Relaxed surfaces of Bi3Ba20Sc8O28 (P4/mmm)

Miller indices refer to the conventional cell with roughly a = 8.3 Å, c = 17.6 Å. A slab's termination, or an adsorbate's site, needn't be the most stable one. Unless it was free, the lattice is the bulk crystal's, which may come from another functional.

A (001) slab with Ba18Sc8O28 beyond the crystal's formula (Ba38Bi3O56Sc16, net moment 1.3 μB), relaxed in r2SCAN:
113
Lattice="8.2891 0 0 0 8.2891 0 0 0 46.7019" pbc="T T F"
Ba 6.214 6.214 7.913
Ba 6.216 2.069 8.017
Ba 2.069 6.216 8.017
O 6.234 4.166 9.467
O 4.166 6.234 9.467
O 8.263 6.194 9.464
O 6.194 8.263 9.464
O 4.258 2.064 9.823
O 8.174 2.074 9.82
O 2.064 4.258 9.823
O 2.074 8.174 9.82
Sc 0.006 0.006 9.946
Sc 4.131 4.131 9.946
Sc 4.133 0.005 10.006
Sc 0.005 4.133 10.006
Ba 2.071 2.071 11.609
Ba 6.215 2.075 11.83
Ba 2.075 6.215 11.83
Ba 6.214 6.214 11.844
O 4.231 4.231 11.912
O 8.188 8.188 11.911
O 8.19 4.227 11.955
O 4.227 8.19 11.955
Ba 0.066 0.066 14.526
O 2.003 2.003 14.497
O 6.145 2.002 14.548
Ba 4.175 4.175 14.539
O 2.002 6.145 14.548
O 6.125 6.125 14.547
Ba 4.169 0.061 14.557
Ba 0.061 4.169 14.557
O 4.134 4.134 17.133
O 8.283 4.133 17.14
O 4.133 8.283 17.14
O 8.283 8.283 17.098
Ba 2.077 2.077 17.334
Ba 6.21 2.077 17.322
Ba 2.077 6.21 17.322
Ba 6.208 6.208 17.304
Sc 4.142 4.142 19.114
Sc 8.285 4.142 19.117
Sc 4.142 8.285 19.117
Sc 8.284 8.284 19.063
O 2.06 -0.001 19.412
O -0.001 2.06 19.412
O 4.14 2.07 19.418
O 2.07 4.14 19.418
O 6.212 4.141 19.419
O 4.141 6.212 19.419
O 8.288 6.221 19.413
O 6.221 8.288 19.413
Ba 2.071 2.071 21.175
Ba 6.213 2.071 21.171
Ba 2.071 6.213 21.171
Ba 6.213 6.213 21.168
Bi 4.145 0 23.351
Bi 0 4.145 23.351
Bi 4.145 4.145 23.351
Ba 2.077 2.077 25.534
Ba 6.218 2.076 25.53
Ba 2.076 6.218 25.53
Ba 6.218 6.218 25.527
O 2.068 0.001 27.289
O 6.229 0.001 27.29
O 0.001 2.068 27.289
O 4.148 2.077 27.283
O 2.077 4.148 27.283
O 6.22 4.149 27.284
O 0.001 6.229 27.29
O 4.149 6.22 27.284
Sc 0.005 0.005 27.638
Sc 4.147 0.005 27.585
Sc 0.005 4.147 27.585
Sc 4.147 4.147 27.587
Ba 2.081 2.081 29.398
Ba 6.212 2.079 29.38
Ba 2.079 6.212 29.38
Ba 6.212 6.212 29.368
O 0.006 0.006 29.604
O 4.156 0.006 29.562
O 0.006 4.156 29.562
O 4.155 4.155 29.569
Ba 8.228 4.12 32.145
Ba 4.12 8.228 32.145
O 6.288 2.144 32.154
O 2.164 2.164 32.154
Ba 4.114 4.114 32.163
O 2.144 6.288 32.154
O 6.286 6.286 32.205
Ba 8.224 8.224 32.176
O 4.062 0.099 34.747
O 0.099 4.062 34.747
O 0.101 0.101 34.791
O 4.058 4.058 34.79
Ba 2.075 2.075 34.858
Ba 6.214 2.074 34.872
Ba 2.074 6.214 34.872
Ba 6.218 6.218 35.093
Sc 8.284 4.156 36.696
Sc 4.156 8.284 36.696
Sc 4.158 4.158 36.756
Sc 8.283 8.283 36.756
O 6.215 0.116 36.882
O 6.225 4.031 36.879
O 0.116 6.215 36.882
O 4.031 6.225 36.879
O 2.096 0.026 37.238
O 0.026 2.096 37.238
O 4.123 2.056 37.234
O 2.056 4.123 37.234
Ba 6.22 2.073 38.685
Ba 2.073 6.22 38.685
Ba 2.075 2.075 38.788

A (001) slab with Ba12O12 beyond the crystal's formula (Ba32Bi3O40Sc8, net moment 1.1 μB), relaxed in r2SCAN:
83
Lattice="8.2891 0 0 0 8.2891 0 0 0 38.9866" pbc="T T F"
Ba 6.372 2.073 8.059
Ba 2.065 2.237 8.058
Ba 2.225 6.213 8.058
Ba 6.2 6.381 8.058
O 7.883 0 8.154
O 8.285 3.754 8.165
O 3.748 4.147 8.158
O 4.13 7.901 8.164
Ba 0.121 0.045 10.636
O 2.116 1.999 10.639
O 6.129 2.122 10.639
Ba 4.252 4.188 10.646
O 6.248 6.139 10.639
O 1.988 6.257 10.638
Ba 4.186 0.12 10.651
Ba 0.031 4.266 10.651
O 8.242 0.021 13.237
O 0.011 4.111 13.274
O 4.104 4.166 13.269
O 4.157 8.256 13.273
Ba 2.087 2.103 13.441
Ba 6.226 2.095 13.44
Ba 2.094 6.227 13.441
Ba 6.218 6.236 13.439
Sc 4.148 0.006 15.244
Sc 8.285 0.012 15.193
Sc 0.002 4.15 15.244
Sc 4.142 4.156 15.242
O 2.064 0.008 15.535
O 4.144 2.082 15.538
O 6.215 4.153 15.54
O 0 6.233 15.537
O 6.225 0.008 15.567
O -0.001 2.072 15.564
O 2.073 4.153 15.565
O 4.144 6.224 15.566
Ba 2.076 2.083 17.295
Ba 6.21 2.087 17.295
Ba 2.073 6.223 17.295
Ba 6.213 6.219 17.296
Bi 4.146 0.008 19.493
Bi 0.001 4.152 19.494
Bi 4.142 4.152 19.493
Ba 2.076 2.08 21.691
Ba 6.215 2.085 21.691
Ba 2.079 6.222 21.692
Ba 6.211 6.217 21.691
O 6.226 0.008 23.422
O 4.145 2.081 23.422
O 2.075 4.152 23.421
O 6.216 4.152 23.448
O 0 6.233 23.419
O 4.145 6.223 23.448
O 2.065 0.008 23.451
O 0 2.072 23.451
Sc 4.148 0.01 23.743
Sc 4.142 4.15 23.745
Sc 0.003 4.156 23.742
Sc 8.287 0.004 23.793
Ba 2.071 2.102 25.545
Ba 6.194 2.094 25.544
Ba 2.063 6.226 25.548
Ba 6.204 6.234 25.547
O 4.188 0.019 25.714
O 4.132 4.111 25.718
O 0.041 4.165 25.712
O 8.277 8.251 25.749
Ba 4.03 0.042 28.337
Ba 8.25 0.129 28.349
O 2.034 1.999 28.348
Ba 8.181 4.192 28.335
Ba 4.115 4.261 28.341
O 6.185 6.136 28.347
O 2.165 6.256 28.345
O 6.294 2.123 28.351
O 4.142 3.747 30.828
O 0.393 4.151 30.824
O 0.021 7.902 30.834
O 4.551 8.281 30.82
Ba 6.053 2.069 30.931
Ba 2.069 2.236 30.929
Ba 1.928 6.214 30.926
Ba 6.243 6.377 30.928

A (001) slab with Ba4O4 beyond the crystal's formula (Ba24Bi3O32Sc8, net moment 0.7 μB), relaxed in r2SCAN:
67
Lattice="8.2891 0 0 0 8.2891 0 0 0 33.4447" pbc="T T F"
Ba 0 0 7.916
Ba 4.145 0 7.936
Ba 0 4.145 7.936
Ba 4.145 4.145 7.927
O 2.075 2.075 8.114
O 6.214 2.075 8.114
O 2.075 6.214 8.114
O 6.214 6.214 8.114
O 0 0 10.417
O 4.145 4.145 10.443
O 4.145 0 10.452
O 0 4.145 10.452
Ba 2.078 2.078 10.664
Ba 6.212 2.078 10.664
Ba 2.078 6.212 10.664
Ba 6.212 6.212 10.664
Sc 0 0 12.393
Sc 4.145 0 12.444
Sc 0 4.145 12.444
Sc 4.145 4.145 12.436
O 2.063 0 12.778
O 6.226 0 12.778
O 0 2.063 12.778
O 4.145 2.074 12.773
O 2.074 4.145 12.773
O 6.215 4.145 12.773
O 0 6.226 12.778
O 4.145 6.215 12.773
Ba 2.079 2.079 14.504
Ba 6.21 2.079 14.504
Ba 2.079 6.21 14.504
Ba 6.21 6.21 14.504
Bi 4.145 0 16.722
Bi 0 4.145 16.722
Bi 4.145 4.145 16.722
Ba 2.079 2.079 18.941
Ba 6.21 2.079 18.941
Ba 2.079 6.21 18.941
Ba 6.21 6.21 18.941
O 2.063 0 20.667
O 6.226 0 20.667
O 0 2.063 20.667
O 4.145 2.074 20.671
O 2.074 4.145 20.671
O 6.215 4.145 20.671
O 0 6.226 20.667
O 4.145 6.215 20.671
Sc 4.145 0 21.001
Sc 0 4.145 21.001
Sc 4.145 4.145 21.008
Sc 0 0 21.051
Ba 2.078 2.078 22.781
Ba 6.212 2.078 22.781
Ba 2.078 6.212 22.781
Ba 6.212 6.212 22.781
O 0 0 23.028
O 4.145 0 22.993
O 0 4.145 22.993
O 4.145 4.145 23.002
O 2.075 2.075 25.33
O 6.214 2.075 25.33
O 2.075 6.214 25.33
O 6.214 6.214 25.33
Ba 0 0 25.529
Ba 4.145 0 25.509
Ba 0 4.145 25.509
Ba 4.145 4.145 25.518

A (001) slab with Ba6O6 beyond the crystal's formula (Ba46Bi6O62Sc16, net moment 1.9 μB), relaxed in r2SCAN:
130
Lattice="8.2891 0 0 0 16.5783 0 0 0 33.4447" pbc="T T F"
Ba 8.234 7.519 7.707
Ba 0.132 12.707 7.746
Ba 3.924 12.872 7.733
Ba 0.106 16.521 7.847
Ba 4.216 0.252 7.86
Ba 0.05 3.817 7.912
Ba 4.37 4.341 7.867
O 1.929 14.631 8.015
O 1.902 1.796 8.116
O 5.871 2.242 8.11
O 6.529 5.747 8.105
O 1.638 5.789 8.097
O 2.06 11.346 8.076
O 6.093 14.912 8.059
O 8.278 8.223 10.265
Ba 2.146 10.354 10.303
O 4.249 12.441 10.302
O 8.165 12.501 10.302
O 0.013 0.034 10.418
O 4.122 0.028 10.456
O 0.014 3.984 10.511
O 4.156 4.21 10.452
Ba 2.118 6.177 10.545
O 4.174 8.291 10.502
Ba 6.196 14.561 10.526
Ba 2.092 2.068 10.622
Ba 6.193 2.109 10.645
Ba 6.2 6.198 10.625
Ba 6.153 10.284 10.589
Ba 2.072 14.564 10.611
Sc 0.03 8.282 12.247
Sc 8.273 12.429 12.249
Sc 4.158 12.435 12.269
Sc 8.283 0.007 12.374
Sc 4.144 4.158 12.438
Sc 4.128 8.294 12.413
Sc 4.15 16.576 12.421
Sc 0.014 4.12 12.458
O 8.271 10.356 12.596
O 2.074 12.436 12.576
O 0.002 6.227 12.72
O 6.261 8.314 12.725
O 4.173 10.39 12.692
O 6.217 12.411 12.684
O 0.011 14.506 12.72
O 4.142 14.486 12.705
O 4.155 2.073 12.774
O 2.088 4.144 12.812
O 6.215 4.143 12.798
O 4.157 6.216 12.817
O 2.04 8.291 12.783
O 2.066 16.561 12.79
O 6.226 16.569 12.793
O 0.007 2.038 12.881
Ba 2.07 10.423 14.313
Ba 6.232 10.401 14.387
Ba 2.083 14.434 14.395
Ba 6.213 14.438 14.391
Ba 2.115 2.063 14.492
Ba 6.185 2.069 14.497
Ba 2.09 6.23 14.458
Ba 6.21 6.239 14.451
Bi 0 4.145 16.722
Bi 4.145 4.145 16.722
Bi 4.136 8.54 16.702
Bi 0 12.434 16.722
Bi 4.145 12.434 16.722
Bi 4.153 16.328 16.743
Ba 2.104 6.22 18.948
Ba 2.079 2.05 18.993
Ba 6.199 2.059 18.987
Ba 6.174 6.226 18.953
Ba 2.076 10.43 19.053
Ba 6.207 10.434 19.05
Ba 6.219 14.444 19.132
Ba 2.057 14.466 19.058
O 4.132 2.073 20.628
O 2.074 4.146 20.647
O 6.201 4.145 20.632
O 8.282 6.252 20.563
O 8.287 2.062 20.725
O 4.134 6.216 20.671
O 2.063 8.299 20.651
O 6.224 8.307 20.655
O 4.147 10.382 20.74
O 8.278 10.361 20.724
O 2.028 16.553 20.719
O 6.249 16.576 20.662
O 2.072 12.457 20.76
O 0.018 14.512 20.849
O 4.117 14.477 20.752
O 6.215 12.431 20.869
Sc 4.145 4.131 21.006
Sc 8.275 4.17 20.987
Sc 4.139 8.292 21.024
Sc 4.161 16.573 21.031
Sc 0.006 8.282 21.07
Sc 8.259 0.007 21.198
Sc 0.016 12.439 21.195
Sc 4.131 12.433 21.176
Ba 2.089 2.092 22.82
Ba 2.096 6.181 22.8
Ba 6.197 6.221 22.823
Ba 6.217 10.303 22.834
Ba 6.171 2.112 22.9
O 8.275 4.305 22.934
Ba 2.093 10.306 22.919
Ba 2.136 14.584 22.855
O 4.115 16.577 22.943
O 4.133 4.08 22.993
O 4.167 8.261 22.989
O 8.276 8.255 23.027
O 0.124 12.366 23.143
O 4.04 12.426 23.143
Ba 6.143 14.514 23.142
O 0.011 0.066 23.179
O 1.76 2.542 25.34
O 6.651 2.5 25.348
O 2.418 6.047 25.334
O 6.387 6.494 25.329
O 2.196 9.955 25.386
O 6.36 10.236 25.43
O 6.229 13.522 25.369
Ba 8.24 4.472 25.533
Ba 3.919 3.949 25.578
Ba 4.073 8.037 25.585
Ba 8.183 8.346 25.597
Ba 0.056 0.77 25.738
Ba 4.365 11.996 25.712
Ba 8.157 12.16 25.698

A (001) slab with Ba16Bi3Sc8O24 beyond the crystal's formula (Ba36Bi6O52Sc16, net moment 2.3 μB), relaxed in r2SCAN:
110
Lattice="8.2891 0 0 0 8.2891 0 0 0 45.9422" pbc="T T F"
O 0 0 7.884
O 4.145 0 7.929
O 0 4.145 7.929
O 4.145 4.145 7.923
Ba 2.08 2.08 8.131
Ba 6.209 2.08 8.131
Ba 2.08 6.209 8.131
Ba 6.209 6.209 8.131
Sc 0 0 9.812
Sc 4.145 0 9.868
Sc 0 4.145 9.868
Sc 4.145 4.145 9.867
O 2.064 0 10.184
O 6.226 0 10.184
O 0 2.064 10.184
O 4.145 2.074 10.187
O 2.074 4.145 10.187
O 6.215 4.145 10.187
O 0 6.226 10.184
O 4.145 6.215 10.187
Ba 2.076 2.076 11.946
Ba 6.213 2.076 11.946
Ba 2.076 6.213 11.946
Ba 6.213 6.213 11.946
Bi 4.145 0 14.143
Bi 0 4.145 14.143
Bi 4.145 4.145 14.143
Ba 2.076 2.076 16.342
Ba 6.213 2.076 16.342
Ba 2.076 6.213 16.342
Ba 6.213 6.213 16.342
O 2.065 0 18.085
O 6.224 0 18.085
O 0 2.065 18.085
O 4.145 2.073 18.087
O 2.073 4.145 18.087
O 6.216 4.145 18.087
O 0 6.224 18.085
O 4.145 6.216 18.087
Sc 0 0 18.439
Sc 4.145 0 18.395
Sc 0 4.145 18.395
Sc 4.145 4.145 18.397
Ba 2.079 2.079 20.2
Ba 6.21 2.079 20.2
Ba 2.079 6.21 20.2
Ba 6.21 6.21 20.2
O 0 0 20.397
O 4.145 0 20.37
O 0 4.145 20.37
O 4.145 4.145 20.374
Ba 0 0 22.971
Ba 4.145 0 22.971
O 2.077 2.077 22.971
O 6.212 2.077 22.971
Ba 0 4.145 22.971
Ba 4.145 4.145 22.971
O 2.077 6.212 22.971
O 6.212 6.212 22.971
O 0 0 25.545
O 4.145 0 25.572
O 0 4.145 25.572
O 4.145 4.145 25.569
Ba 2.079 2.079 25.743
Ba 6.21 2.079 25.743
Ba 2.079 6.21 25.743
Ba 6.21 6.21 25.743
Sc 0 0 27.504
Sc 4.145 0 27.547
Sc 0 4.145 27.547
Sc 4.145 4.145 27.546
O 2.065 0 27.857
O 6.224 0 27.857
O 0 2.065 27.857
O 4.145 2.073 27.855
O 2.073 4.145 27.855
O 6.216 4.145 27.855
O 0 6.224 27.857
O 4.145 6.216 27.855
Ba 2.076 2.076 29.6
Ba 6.213 2.076 29.6
Ba 2.076 6.213 29.6
Ba 6.213 6.213 29.6
Bi 4.145 0 31.8
Bi 0 4.145 31.8
Bi 4.145 4.145 31.799
Ba 2.076 2.076 33.996
Ba 6.213 2.076 33.996
Ba 2.076 6.213 33.996
Ba 6.213 6.213 33.996
O 2.064 0 35.759
O 6.226 0 35.759
O 0 2.064 35.759
O 4.145 2.074 35.755
O 2.074 4.145 35.755
O 6.215 4.145 35.755
O 0 6.226 35.759
O 4.145 6.215 35.755
Sc 0 0 36.13
Sc 4.145 0 36.074
Sc 0 4.145 36.074
Sc 4.145 4.145 36.076
Ba 2.08 2.08 37.811
Ba 6.209 2.08 37.811
Ba 2.08 6.209 37.811
Ba 6.209 6.209 37.811
O 4.145 0 38.013
O 0 4.145 38.013
O 4.145 4.145 38.019
O 0 0 38.059

A (001) slab with Ba22O22 beyond the crystal's formula (Ba62Bi6O78Sc16, net moment 1.2 μB), relaxed in r2SCAN:
162
Lattice="8.2891 0 0 0 16.5783 0 0 0 38.9866" pbc="T T F"
Ba 6.178 5.474 7.84
Ba 2.361 10.76 7.95
Ba 1.779 2.276 7.984
Ba 6.136 10.561 8.026
Ba 6.182 14.408 8.002
Ba 2.03 14.743 7.978
O 0.386 0.142 8.147
Ba 6.122 1.757 8.07
O 4.512 3.699 8.138
O 7.917 3.687 8.148
O 4.385 12.462 8.103
O 0.264 12.827 8.124
O 4.21 9.176 8.198
O 4.4 16.207 8.183
Ba 4.067 8.13 10.392
Ba 3.943 4.209 10.537
O 6.148 6.041 10.455
Ba 0.128 8.318 10.516
Ba 3.974 0.126 10.608
O 2.018 2.201 10.629
Ba 0.051 4.286 10.594
O 1.958 10.277 10.578
O 6.542 10.287 10.598
Ba 0.037 12.444 10.575
Ba 4.123 12.722 10.628
Ba 8.165 16.554 10.625
O 6.157 1.719 10.745
O 6.248 14.37 10.678
O 2.174 14.514 10.705
O 2.009 6.206 10.869
O 4.194 8.349 13.123
O 8.258 8.274 13.068
O 4.197 4.101 13.196
O 8.226 4.092 13.231
Ba 6.227 10.37 13.202
O 4.16 12.404 13.212
O 0.029 12.498 13.244
Ba 6.183 2.047 13.326
Ba 6.181 6.181 13.256
Ba 2.105 10.385 13.264
O 0.058 16.572 13.261
O 4.118 16.558 13.287
Ba 2.043 2.082 13.384
Ba 2.074 6.207 13.379
Ba 2.065 14.533 13.409
Ba 6.22 14.517 13.393
Sc 8.278 8.294 15.026
Sc 4.164 8.308 15.08
Sc 0.004 0.004 15.213
Sc 4.155 4.138 15.156
Sc 8.264 4.136 15.189
Sc 0.008 12.433 15.19
Sc 4.155 12.416 15.174
Sc 4.14 16.576 15.247
O 4.156 6.232 15.439
O 2.063 8.293 15.415
O 6.234 8.291 15.447
O 4.138 2.085 15.55
O 2.072 4.151 15.489
O 8.283 6.242 15.479
O 0.005 10.334 15.465
O 4.146 10.349 15.507
O 2.084 12.42 15.532
O 6.22 12.431 15.527
O 4.147 14.486 15.545
O 2.063 0.001 15.623
O 0.004 2.071 15.592
O 6.207 4.161 15.551
O 0.003 14.512 15.595
O 6.226 16.575 15.584
Ba 2.086 6.235 17.148
Ba 6.205 6.241 17.161
Ba 2.08 10.337 17.158
Ba 6.218 10.345 17.154
Ba 2.099 2.118 17.269
Ba 6.188 2.108 17.261
Ba 2.102 14.459 17.275
Ba 6.195 14.465 17.268
Bi 4.145 0 19.493
Bi 0.001 4.272 19.485
Bi 4.138 4.382 19.49
Bi 4.145 8.289 19.493
Bi 4.151 12.196 19.496
Bi 8.288 12.306 19.501
Ba 2.094 2.113 21.719
Ba 6.187 2.119 21.711
Ba 2.102 14.47 21.725
Ba 6.19 14.461 21.717
Ba 2.071 6.233 21.833
Ba 6.209 6.242 21.828
Ba 2.084 10.338 21.825
Ba 6.203 10.344 21.839
O 2.063 0.003 23.403
O 6.227 -0.001 23.363
O 4.142 2.093 23.441
O 8.286 2.066 23.392
O 2.082 12.417 23.435
O 4.151 14.494 23.437
O 8.285 14.507 23.394
O 2.069 4.148 23.46
O 6.205 4.158 23.455
O 4.143 6.229 23.48
O 8.284 6.245 23.521
O 2.055 8.288 23.539
O 0.006 10.336 23.507
O 4.133 10.347 23.547
O 6.217 12.427 23.498
O 6.226 8.285 23.572
Sc 4.149 0.002 23.74
Sc 8.281 4.145 23.797
Sc 4.134 4.162 23.813
Sc 0.025 12.442 23.798
Sc 4.134 12.44 23.83
Sc 8.285 16.574 23.774
Sc 4.125 8.27 23.906
Sc 0.011 8.285 23.961
Ba 6.224 2.045 25.577
Ba 2.069 2.062 25.594
Ba 6.215 10.372 25.607
Ba 6.247 14.496 25.603
O 4.172 0.021 25.7
O 8.231 0.006 25.725
O 8.26 4.08 25.742
Ba 6.184 6.193 25.722
Ba 2.108 10.397 25.731
Ba 2.106 14.531 25.66
O 4.13 4.174 25.774
Ba 2.062 6.208 25.784
O 0.063 12.486 25.756
O 4.092 12.477 25.79
O 4.095 8.229 25.863
O 0.031 8.304 25.918
O 6.28 10.372 28.117
O 2.132 14.86 28.242
O 6.115 2.064 28.282
O 2.042 2.209 28.309
Ba 0.124 0.024 28.362
Ba 4.166 3.857 28.359
Ba 8.252 4.134 28.411
O 1.747 6.291 28.389
O 6.331 6.302 28.408
Ba 8.238 12.293 28.393
Ba 4.346 12.37 28.449
O 6.271 14.377 28.357
Ba 4.315 16.452 28.378
Ba 8.161 8.261 28.471
O 2.141 10.537 28.532
Ba 4.222 8.448 28.594
O 3.889 0.372 30.804
O 4.08 7.402 30.789
O 0.372 12.891 30.839
O 3.778 12.879 30.849
O 7.903 16.436 30.839
O 8.025 3.752 30.863
O 3.904 4.116 30.884
Ba 2.167 14.821 30.917
Ba 6.259 1.836 31.009
Ba 2.108 2.17 30.984
Ba 5.928 5.819 31.037
Ba 2.153 6.017 30.96
Ba 6.51 14.302 31.003
Ba 2.111 11.104 31.147
